Relaxed structures from a DFT study of an O vacancy near the interface of monoclinic ZrO2(001) on amorphous SiO2

They can include metastable forms and reference structures, such as a clean host or a free molecule. Learned potentials proposed many of the starting structures, and made any amorphous part.

A periodic cell (O177Si39Zr50, charge -2), relaxed in r2SCAN:
266
Lattice="11.5549 0 0 0.1303 11.6515 0 0 0 26.6745" pbc="T T T"
O 10.612 1.851 0.103
O 0.554 4.127 0.052
O 2.896 8.716 0.084
O 8.018 8.908 0.096
O 3.492 11.424 0.053
O 1.176 6.808 0.185
O 6.24 4.206 0.303
O 2.796 2.305 0.483
O 9.746 5.36 0.521
O 0.594 9.395 0.491
O 7.51 0.271 0.617
Zr 5.736 11.496 0.705
O 5.465 7.079 0.778
Zr 3.536 6.829 1.009
Zr 10.082 9.087 0.994
Zr 0.808 2.257 1.256
Zr 7.848 4.523 1.251
Zr 9.197 0.794 1.415
Zr 4.796 3.223 1.406
Zr 0.146 5.637 1.601
Zr 2.442 10.19 1.556
Zr 6.872 8.036 1.68
O 1.221 0.33 1.777
O 8.403 2.713 1.813
O 3.672 4.92 1.753
O 5.935 9.811 1.89
O 10.743 7.426 2.009
O 5.52 1.459 2.364
O 10.209 10.78 2.403
O 7.808 6.215 2.468
O 0.923 3.817 2.563
O 3.327 8.448 2.572
O 8.696 8.732 2.725
O 10.914 1.755 2.76
O 6.359 4.036 2.838
O 1.76 6.331 2.784
O 3.921 11.064 2.766
O 3.565 2.873 3.234
O 10.413 5.166 3.23
O 8.198 0.566 3.29
O 1.262 9.826 3.261
O 5.938 7.647 3.509
Zr 0.231 0.016 3.699
Zr 7.212 2.321 3.743
Zr 2.653 4.657 3.743
Zr 9.58 7.041 3.75
Zr 4.895 9.441 3.783
Zr 4.011 1.072 4.06
Zr 8.747 10.395 4.124
Zr 10.952 3.392 4.199
Zr 6.382 5.734 4.208
Zr 1.806 8.011 4.153
O 1.964 0.785 4.43
O 8.941 3.048 4.538
O 4.375 5.412 4.496
O 6.726 10.116 4.476
O 11.335 7.612 4.574
O 5.909 1.344 5.058
O 1.326 3.677 5.131
O 8.294 5.99 5.135
O 10.637 10.661 5.062
O 3.681 8.335 5.172
O 11.263 1.494 5.375
O 6.677 3.821 5.419
O 2.095 6.135 5.409
O 9.047 8.466 5.391
O 4.434 10.829 5.368
O 3.62 2.088 5.928
O 1.375 9.079 5.911
O 8.353 11.42 5.947
O 10.581 4.437 5.977
O 6.01 6.649 6.08
Zr 1.61 1.764 6.365
Zr 8.552 4.093 6.42
Zr 3.957 6.39 6.439
Zr 10.95 8.692 6.391
Zr 6.34 11.052 6.358
Zr 9.99 0.432 6.764
Zr 5.353 2.793 6.789
Zr 0.792 5.111 6.848
Zr 7.762 7.412 6.837
Zr 3.135 9.741 6.787
O 6.777 9.203 7.117
O 2.19 11.564 7.08
O 9.086 2.277 7.195
O 4.435 4.586 7.201
O 11.421 6.926 7.254
O 6.248 1.051 7.704
O 10.965 10.367 7.676
O 1.635 3.381 7.769
O 8.657 5.706 7.803
O 4.037 8.027 7.787
O 0.107 1.282 8.009
O 7.074 3.622 8.035
O 2.459 5.959 8.037
O 4.826 10.601 7.98
O 9.432 8.267 8.061
O 1.995 9.398 8.501
O 8.89 0.09 8.56
O 4.299 2.45 8.604
O 11.214 4.766 8.661
O 6.74 7.122 8.738
Zr 7.977 1.899 8.983
Zr 5.701 8.888 9.03
Zr 1.11 11.209 8.952
Zr 3.345 4.262 9.14
Zr 10.302 6.596 9.14
Zr 4.748 0.606 9.355
Zr 9.454 9.914 9.404
Zr 0.148 2.943 9.456
Zr 7.132 5.266 9.503
Zr 2.532 7.619 9.483
O 2.74 0.232 9.737
O 7.453 9.647 9.744
O 5.149 4.986 9.901
O 0.484 7.253 9.933
O 9.709 2.422 9.974
O 6.654 0.842 10.318
O 11.333 10.226 10.258
O 2 3.154 10.393
O 4.417 7.907 10.422
O 9.022 5.509 10.527
O 0.47 0.982 10.628
O 7.394 3.306 10.603
O 2.676 5.846 10.616
O 5.209 10.352 10.594
O 9.743 8.03 10.783
O 2.102 8.966 11.141
O 4.368 1.635 11.156
O 9.03 11.027 11.211
O 11.319 3.926 11.308
Zr 2.335 1.187 11.626
Zr 9.284 3.693 11.677
Zr 4.618 5.762 11.725
Zr 7.108 10.518 11.674
Zr 0.125 8.344 11.761
Zr 6.196 2.203 11.881
Zr 10.821 11.639 11.905
Zr 3.877 9.486 11.952
Zr 1.678 4.628 12.063
O 7.479 8.721 12.323
Zr 8.504 7.059 12.407
O 3.091 11.215 12.44
O 5.101 3.805 12.735
O 1.451 7.038 12.702
O 11.07 9.925 12.787
O 7.268 0.649 12.987
O 9.721 1.618 12.953
O 2.582 2.828 12.968
O 7.693 3.063 13.145
O 0.709 0.624 13.234
O 9.457 4.916 13.241
O 10.568 7.067 13.201
O 3.981 7.816 13.152
O 5.534 10.536 13.195
O 3.234 5.456 13.424
O 4.791 1.503 13.743
Si 8.309 1.689 13.742
Si 4.028 2.999 13.664
O 0.54 4.805 13.721
Si 2.703 6.969 13.704
Si 10.742 5.595 13.98
Si 5.193 11.614 14.338
O 8.174 7.024 14.431
O 1.583 9.883 14.371
Si 0.845 11.362 14.547
O 3.869 3.461 15.168
O 2.273 7.46 15.211
O 3.972 11.01 15.184
O 10.893 11.125 15.158
O 8.205 1.663 15.377
O 6.151 0.186 15.514
O 10.565 5.459 15.603
Si 1.59 8.86 15.642
O 9.035 9.22 15.655
O 1.559 0.387 15.785
Si 8.337 7.743 15.837
O 11.592 8.739 16.078
Si 10.43 9.883 16.097
Si 6.893 1.355 16.322
Si 2.927 11.168 16.381
O 6.883 7.912 16.517
O 5.987 2.704 16.551
Si 4.597 3.563 16.58
O 2.422 9.668 16.801
O 4.771 5.147 16.869
O 9.167 6.979 17.046
Si 10.393 5.931 17.123
O 3.448 0.3 17.632
O 3.521 2.976 17.631
O 0.2 6.639 17.648
O 10.296 10.47 17.589
O 4.654 7.732 17.714
O 7.225 0.759 17.798
Si 6.159 8.358 17.865
Si 4.244 6.18 18.002
O 6.372 9.949 17.994
O 10.146 4.76 18.278
O 2.665 6.067 18.256
Si 3.085 1.66 18.437
O 1.506 1.645 18.758
Si 7.078 11.157 18.809
Si 1.23 6.457 18.864
Si 10.13 10.714 19.158
O 5.029 5.7 19.334
O 6.715 7.733 19.274
O 8.528 10.788 19.471
O 10.782 0.419 19.565
Si 10.822 4.444 19.746
O 1.347 7.828 19.7
O 3.982 1.704 19.766
O 0.652 5.288 19.831
Si 0.386 1.486 19.92
O 11.174 2.896 20.03
O 10.847 9.51 19.985
O 5.995 11.47 19.975
Si 6.198 6.465 20.13
O 7.438 5.475 20.378
O 1.831 10.252 20.513
Si 0.74 9.039 20.553
Si 4.844 0.787 20.764
O 9.857 4.865 20.985
O 1.19 1.027 21.278
O 5.848 1.754 21.572
Si 8.387 5.03 21.608
O 5.532 6.864 21.565
O 3.826 11.649 21.639
Si 2.215 11.355 21.656
O 5.276 4.249 22.063
O 0.565 8.595 22.105
O 7.794 3.611 22.198
Si 6.283 3.035 22.436
Si 5.094 5.751 22.66
O 8.355 6.216 22.738
O 1.735 10.714 23.087
O 3.598 5.88 23.191
Si 0.762 9.437 23.475
O 6.073 5.895 23.939
O 6.095 2.513 23.962
O 10.88 9.922 24.007
Si 7.477 6.661 24.052
O 7.215 8.233 24.295
O 10.216 0.713 24.394
O 1.729 4.716 24.412
O 11.356 3.001 24.476
O 8.378 10.488 24.541
O 3.565 1.465 24.633
Si 3.24 5.213 24.64
O 1.352 8.491 24.64
O 10.809 5.526 24.804
Si 9.901 10.868 24.863
Si 4.838 2.463 24.966
O 4.177 3.929 24.988
Si 0.349 4.387 25.123
Si 11.206 1.618 25.262
Si 7.366 9.489 25.344
O 8.246 6.078 25.353
O 1.149 1.042 25.671
O 3.463 6.255 25.793
Si 9.793 6.266 25.826
O 6.032 10.278 25.757
Si 2.776 1.098 26.014
O 10.231 7.782 26.038
Si 1.394 8.296 26.247
O 5.272 1.866 26.419
O 10.058 10.857 26.474

A periodic cell (O177Si39Zr50, charge -1, net moment 1 μB), relaxed in r2SCAN:
266
Lattice="11.5549 0 0 0.1303 11.6515 0 0 0 26.6745" pbc="T T T"
O 10.608 1.852 0.103
O 0.558 4.122 0.051
O 2.902 8.71 0.087
O 8.023 8.91 0.102
O 3.49 11.418 0.058
O 1.182 6.805 0.191
O 6.232 4.197 0.303
O 2.801 2.298 0.491
O 9.753 5.354 0.532
O 0.601 9.39 0.492
O 7.513 0.269 0.619
Zr 5.74 11.491 0.69
O 5.475 7.069 0.786
Zr 3.544 6.823 1.002
Zr 10.089 9.084 0.99
Zr 0.809 2.253 1.248
Zr 7.844 4.522 1.241
Zr 9.201 0.791 1.409
Zr 4.79 3.216 1.398
Zr 0.15 5.633 1.596
Zr 2.444 10.185 1.553
Zr 6.878 8.038 1.676
O 1.219 0.324 1.783
O 8.399 2.712 1.815
O 3.668 4.915 1.759
O 5.932 9.808 1.894
O 10.751 7.425 2.02
O 5.521 1.459 2.367
O 10.212 10.78 2.409
O 7.813 6.212 2.469
O 0.925 3.814 2.561
O 3.328 8.445 2.578
O 8.7 8.73 2.731
O 10.916 1.755 2.761
O 6.359 4.039 2.837
O 1.758 6.328 2.797
O 3.918 11.059 2.774
O 3.564 2.868 3.24
O 10.419 5.164 3.239
O 8.201 0.564 3.293
O 1.261 9.82 3.268
O 5.944 7.646 3.515
Zr 0.23 0.01 3.693
Zr 7.213 2.318 3.73
Zr 2.657 4.652 3.737
Zr 9.584 7.036 3.745
Zr 4.896 9.435 3.778
Zr 4.015 1.066 4.051
Zr 1.803 8.009 4.148
Zr 8.75 10.392 4.117
Zr 10.953 3.388 4.187
Zr 6.384 5.733 4.196
O 1.966 0.781 4.435
O 8.942 3.05 4.54
O 4.376 5.419 4.496
O 6.728 10.113 4.481
O 11.338 7.603 4.589
O 5.911 1.338 5.059
O 1.323 3.671 5.131
O 8.291 5.985 5.139
O 10.637 10.652 5.066
O 3.68 8.325 5.179
O 11.263 1.486 5.376
O 6.675 3.815 5.418
O 2.098 6.127 5.424
O 9.049 8.458 5.4
O 4.433 10.818 5.374
O 3.624 2.08 5.931
O 1.379 9.071 5.926
O 10.584 4.435 5.985
O 8.356 11.413 5.953
O 6.011 6.644 6.085
Zr 1.615 1.755 6.35
Zr 8.552 4.09 6.41
Zr 3.964 6.403 6.426
Zr 10.952 8.688 6.392
Zr 6.344 11.044 6.351
Zr 9.991 0.426 6.753
Zr 5.365 2.777 6.768
Zr 0.787 5.109 6.831
Zr 7.766 7.407 6.831
Zr 3.139 9.734 6.787
O 6.778 9.194 7.127
O 2.185 11.551 7.085
O 9.083 2.272 7.193
O 4.421 4.577 7.191
O 11.428 6.921 7.274
O 6.252 1.051 7.701
O 10.968 10.367 7.68
O 1.656 3.39 7.762
O 8.657 5.705 7.808
O 4.036 8.024 7.797
O 0.117 1.293 8.009
O 7.077 3.622 8.035
O 4.83 10.597 7.983
O 2.473 5.965 8.055
O 9.437 8.261 8.073
O 2.006 9.381 8.528
O 8.896 0.091 8.564
O 4.304 2.453 8.595
O 11.228 4.754 8.672
O 6.727 7.106 8.74
Zr 1.112 11.207 8.949
Zr 7.985 1.895 8.976
Zr 5.706 8.882 9.025
Zr 3.353 4.265 9.067
Zr 10.307 6.586 9.14
Zr 4.747 0.606 9.344
Zr 0.16 2.936 9.448
Zr 9.457 9.917 9.403
Zr 7.136 5.259 9.499
Zr 2.521 7.611 9.505
O 2.738 0.239 9.734
O 7.456 9.644 9.748
O 5.137 4.953 9.92
O 9.72 2.443 9.968
O 0.51 7.202 9.966
O 6.645 0.848 10.315
O 11.338 10.231 10.26
O 2.035 3.199 10.38
O 4.41 7.873 10.432
O 9.015 5.496 10.514
O 0.476 1 10.626
O 7.406 3.304 10.596
O 2.764 5.719 10.632
O 5.201 10.337 10.588
O 9.763 8.021 10.788
O 4.36 1.642 11.143
O 2.103 8.951 11.16
O 9.03 11.04 11.207
O 11.33 3.935 11.322
Zr 2.339 1.198 11.62
Zr 9.272 3.692 11.681
Zr 7.107 10.538 11.669
Zr 4.716 5.883 11.752
Zr 0.121 8.342 11.774
Zr 6.184 2.224 11.871
Zr 10.821 11.648 11.906
Zr 3.88 9.503 11.961
Zr 1.608 4.641 12.093
O 7.492 8.752 12.342
Zr 8.501 7.086 12.424
O 3.073 11.22 12.428
O 1.469 6.965 12.643
O 5.066 3.823 12.686
O 11.058 9.93 12.778
O 9.705 1.645 12.934
O 2.567 2.883 12.94
O 7.255 0.675 12.971
O 7.677 3.085 13.141
O 3.982 7.818 13.15
O 0.704 0.633 13.233
O 9.444 4.948 13.224
O 10.582 7.094 13.233
O 5.519 10.567 13.177
O 3.263 5.45 13.404
O 4.76 1.53 13.72
Si 8.296 1.708 13.739
Si 4.014 3.039 13.656
O 0.502 4.818 13.724
Si 2.705 6.953 13.682
Si 10.704 5.619 14.007
O 1.57 9.88 14.349
Si 5.176 11.643 14.328
O 8.182 7.04 14.438
Si 0.836 11.363 14.545
O 10.879 11.128 15.142
O 3.866 3.485 15.161
O 2.237 7.45 15.168
O 3.956 11.028 15.162
O 8.198 1.675 15.369
O 6.138 0.213 15.494
O 10.536 5.449 15.618
Si 1.577 8.857 15.624
O 9.024 9.236 15.666
O 1.546 0.376 15.787
Si 8.334 7.757 15.853
O 11.582 8.745 16.067
Si 10.424 9.895 16.101
Si 6.886 1.368 16.319
Si 2.923 11.161 16.376
O 5.981 2.716 16.54
O 6.875 7.907 16.52
Si 4.588 3.569 16.583
O 2.43 9.652 16.772
O 4.763 5.149 16.877
Si 10.386 5.936 17.142
O 9.171 6.996 17.054
O 3.444 0.288 17.626
O 3.507 2.961 17.613
O 0.209 6.632 17.637
O 10.313 10.488 17.589
O 4.65 7.733 17.719
O 7.215 0.761 17.787
Si 6.154 8.36 17.871
Si 4.245 6.182 18.017
O 6.369 9.953 17.982
O 10.136 4.772 18.296
O 2.667 6.067 18.267
Si 3.079 1.65 18.434
O 1.502 1.63 18.756
Si 7.074 11.158 18.803
Si 1.229 6.462 18.868
Si 10.129 10.722 19.161
O 5.039 5.703 19.342
O 6.716 7.741 19.279
O 8.526 10.79 19.457
O 10.774 0.427 19.578
O 1.341 7.84 19.689
O 3.984 1.701 19.756
Si 10.823 4.449 19.761
O 0.648 5.301 19.838
Si 0.386 1.488 19.926
O 11.184 2.903 20.028
O 10.841 9.515 19.985
O 5.992 11.469 19.969
Si 6.207 6.472 20.14
O 7.45 5.488 20.39
O 1.826 10.258 20.514
Si 0.736 9.045 20.552
Si 4.843 0.786 20.76
O 9.863 4.862 21.003
O 1.191 1.032 21.284
O 3.695 0.001 21.638
O 5.847 1.755 21.566
Si 8.391 5.028 21.62
O 5.539 6.868 21.574
Si 2.215 11.358 21.658
O 5.278 4.25 22.065
O 0.564 8.596 22.104
O 7.794 3.607 22.2
Si 6.283 3.032 22.432
Si 5.097 5.75 22.662
O 8.362 6.203 22.761
O 1.736 10.714 23.09
O 3.6 5.877 23.194
Si 0.767 9.434 23.474
O 6.07 5.888 23.949
O 6.092 2.506 23.959
O 10.887 9.914 24.019
Si 7.475 6.649 24.065
O 7.221 8.223 24.306
O 10.219 0.708 24.396
O 1.727 4.72 24.412
O 11.357 2.998 24.474
O 8.382 10.484 24.545
O 3.562 1.455 24.634
Si 3.241 5.207 24.637
O 1.359 8.486 24.64
O 10.804 5.521 24.81
Si 9.905 10.863 24.864
Si 4.836 2.455 24.96
O 4.171 3.919 24.994
Si 0.349 4.384 25.12
Si 11.205 1.617 25.261
Si 7.372 9.482 25.343
O 8.237 6.069 25.378
O 1.147 1.047 25.687
O 3.468 6.245 25.797
Si 9.79 6.257 25.834
O 6.036 10.269 25.759
Si 2.777 1.093 26.015
O 10.231 7.772 26.049
Si 1.401 8.292 26.244
O 5.271 1.855 26.416
O 10.06 10.856 26.48

A periodic cell (O177Si39Zr50), relaxed in r2SCAN:
266
Lattice="11.5549 0 0 0.1303 11.6515 0 0 0 26.6745" pbc="T T T"
O 10.608 1.854 0.108
O 0.563 4.122 0.054
O 2.911 8.709 0.092
O 8.029 8.912 0.108
O 3.489 11.416 0.066
O 1.192 6.807 0.202
O 6.228 4.193 0.308
O 2.808 2.296 0.499
O 9.757 5.353 0.541
O 0.608 9.388 0.495
O 7.516 0.268 0.626
Zr 5.744 11.488 0.676
O 5.489 7.063 0.785
Zr 3.557 6.821 0.993
Zr 10.096 9.082 0.987
Zr 0.812 2.252 1.244
Zr 7.844 4.523 1.239
Zr 9.206 0.79 1.406
Zr 4.785 3.213 1.393
Zr 0.155 5.632 1.594
Zr 2.444 10.182 1.552
Zr 6.884 8.041 1.674
O 1.219 0.32 1.791
O 8.396 2.712 1.823
O 3.668 4.918 1.772
O 5.93 9.806 1.899
O 10.758 7.425 2.033
O 5.52 1.462 2.374
O 10.214 10.781 2.417
O 7.816 6.212 2.475
O 0.926 3.813 2.563
O 3.327 8.441 2.586
O 8.704 8.729 2.738
O 10.918 1.755 2.765
O 6.359 4.042 2.841
O 1.749 6.323 2.821
O 3.914 11.055 2.784
O 3.559 2.864 3.242
O 10.418 5.16 3.245
O 8.201 0.561 3.301
O 1.26 9.813 3.278
O 5.943 7.64 3.518
Zr 0.227 0.004 3.689
Zr 7.212 2.315 3.721
Zr 2.658 4.647 3.738
Zr 9.586 7.03 3.741
Zr 4.894 9.428 3.774
Zr 4.015 1.063 4.043
Zr 1.802 8.005 4.149
Zr 8.751 10.39 4.113
Zr 10.953 3.386 4.179
Zr 6.382 5.732 4.19
O 1.965 0.776 4.444
O 8.941 3.047 4.546
O 4.374 5.416 4.512
O 6.728 10.106 4.489
O 11.339 7.592 4.608
O 5.909 1.329 5.063
O 1.317 3.666 5.135
O 8.287 5.978 5.146
O 10.635 10.643 5.075
O 3.68 8.316 5.191
O 11.258 1.478 5.381
O 6.672 3.807 5.421
O 9.047 8.449 5.411
O 4.429 10.808 5.38
O 2.1 6.121 5.454
O 3.622 2.079 5.933
O 1.379 9.066 5.94
O 10.583 4.436 5.992
O 8.354 11.405 5.963
O 6.011 6.64 6.095
Zr 1.614 1.748 6.339
Zr 6.343 11.039 6.345
Zr 8.552 4.084 6.403
Zr 3.968 6.399 6.432
Zr 10.952 8.683 6.392
Zr 9.987 0.421 6.747
Zr 5.367 2.766 6.752
Zr 0.78 5.105 6.828
Zr 7.771 7.398 6.823
Zr 3.141 9.73 6.782
O 6.774 9.183 7.136
O 2.18 11.541 7.095
O 9.076 2.265 7.198
O 4.42 4.57 7.203
O 11.434 6.921 7.302
O 6.249 1.05 7.705
O 10.964 10.364 7.69
O 1.653 3.392 7.764
O 8.654 5.699 7.82
O 4.032 8.022 7.82
O 0.114 1.292 8.011
O 7.072 3.623 8.036
O 4.83 10.591 7.985
O 2.478 5.956 8.103
O 9.436 8.252 8.087
O 2.004 9.364 8.549
O 8.901 0.091 8.579
O 4.293 2.44 8.587
O 11.213 4.745 8.682
O 6.721 7.094 8.746
Zr 1.101 11.207 8.947
Zr 7.976 1.889 8.968
Zr 3.351 4.236 9.048
Zr 5.718 8.871 9.009
Zr 10.304 6.576 9.143
Zr 4.735 0.597 9.335
Zr 0.145 2.925 9.435
Zr 9.46 9.915 9.4
Zr 7.129 5.249 9.489
Zr 2.506 7.622 9.502
O 2.726 0.23 9.74
O 7.451 9.655 9.74
O 5.137 4.941 9.949
O 9.707 2.448 9.968
O 0.536 7.151 9.995
O 6.629 0.835 10.32
O 11.342 10.219 10.269
O 2.012 3.194 10.374
O 8.978 5.505 10.536
O 4.44 7.786 10.472
O 0.459 0.996 10.625
O 7.394 3.306 10.596
O 5.177 10.3 10.584
O 2.853 5.62 10.707
O 9.779 8.01 10.799
O 4.34 1.641 11.128
O 2.122 8.931 11.172
O 9.025 11.008 11.227
O 11.31 3.935 11.33
Zr 2.322 1.21 11.612
Zr 9.252 3.67 11.688
Zr 4.687 5.981 11.724
Zr 7.101 10.523 11.667
Zr 0.123 8.334 11.787
Zr 6.163 2.215 11.857
Zr 10.816 11.64 11.914
Zr 3.877 9.536 11.983
Zr 1.545 4.623 12.111
O 7.415 8.694 12.294
Zr 8.51 7.075 12.423
O 3.061 11.235 12.43
O 5.02 3.878 12.584
O 1.479 6.939 12.644
O 11.061 9.918 12.781
O 9.684 1.662 12.913
O 2.554 2.905 12.935
O 7.248 0.673 12.962
O 7.644 3.087 13.137
O 4.009 7.772 13.105
O 0.696 0.639 13.229
O 9.426 4.951 13.218
O 10.583 7.09 13.241
O 5.509 10.597 13.17
O 3.287 5.443 13.385
Si 4.015 3.101 13.626
O 4.779 1.587 13.683
Si 8.278 1.713 13.736
O 0.478 4.815 13.745
Si 2.715 6.938 13.683
Si 10.675 5.617 14.027
Si 5.048 0.043 14.315
O 1.584 9.893 14.335
O 8.181 7.047 14.426
Si 0.837 11.371 14.548
O 3.909 3.528 15.136
O 3.943 11.097 15.132
O 10.879 11.125 15.13
O 2.272 7.47 15.154
O 8.204 1.686 15.362
O 6.134 0.253 15.481
O 10.506 5.44 15.628
Si 1.6 8.874 15.617
O 9.041 9.229 15.64
O 1.534 0.387 15.791
Si 8.332 7.763 15.85
O 11.607 8.752 16.057
Si 10.433 9.891 16.096
Si 6.893 1.392 16.324
Si 2.93 11.193 16.371
O 5.998 2.744 16.539
O 6.872 7.923 16.506
Si 4.604 3.596 16.578
O 2.464 9.67 16.751
O 4.771 5.173 16.875
O 9.164 7.004 17.051
Si 10.373 5.937 17.157
O 3.453 0.311 17.619
O 3.511 2.975 17.585
O 0.203 6.631 17.629
O 10.313 10.473 17.583
O 4.653 7.75 17.718
O 7.221 0.771 17.78
Si 6.16 8.37 17.869
Si 4.246 6.2 18.021
O 6.382 9.962 17.973
O 10.122 4.777 18.305
O 2.664 6.083 18.25
Si 3.089 1.674 18.429
O 1.513 1.653 18.753
Si 7.08 11.168 18.801
Si 1.227 6.463 18.862
Si 10.135 10.725 19.156
O 5.036 5.717 19.345
O 6.723 7.744 19.27
O 8.532 10.803 19.451
O 10.79 0.428 19.551
O 4.001 1.727 19.744
O 1.333 7.839 19.685
Si 10.822 4.449 19.766
O 0.652 5.296 19.826
Si 0.391 1.494 19.917
O 11.177 2.902 20.024
O 10.841 9.519 19.986
O 5.993 11.48 19.957
Si 6.213 6.479 20.14
O 7.454 5.492 20.391
O 1.828 10.256 20.51
Si 0.735 9.046 20.552
Si 4.846 0.799 20.751
O 9.869 4.867 21.01
O 1.19 1.032 21.276
O 3.694 0.013 21.621
O 5.852 1.756 21.567
Si 8.395 5.029 21.622
O 5.548 6.873 21.577
Si 2.216 11.36 21.65
O 5.284 4.252 22.065
O 0.566 8.598 22.105
O 7.799 3.609 22.2
Si 6.289 3.034 22.431
Si 5.103 5.752 22.661
O 8.366 6.201 22.767
O 1.742 10.717 23.086
O 3.605 5.875 23.194
Si 0.776 9.435 23.473
O 6.096 2.506 23.959
O 6.071 5.888 23.953
O 10.899 9.912 24.032
Si 7.478 6.643 24.069
O 7.229 8.218 24.312
O 10.223 0.708 24.401
O 1.733 4.717 24.415
O 11.357 3 24.477
O 3.565 1.452 24.638
Si 3.247 5.202 24.634
O 1.369 8.486 24.642
O 8.39 10.483 24.552
O 10.81 5.524 24.817
Si 9.913 10.862 24.868
Si 4.841 2.451 24.957
O 4.173 3.915 25.004
Si 0.353 4.384 25.12
Si 11.205 1.621 25.263
Si 7.381 9.478 25.342
O 8.238 6.065 25.387
O 1.148 1.056 25.702
O 3.473 6.24 25.798
Si 9.791 6.253 25.838
O 6.042 10.264 25.762
Si 2.78 1.093 26.018
O 10.235 7.768 26.062
Si 1.41 8.291 26.243
O 5.274 1.849 26.416
O 10.065 10.857 26.487
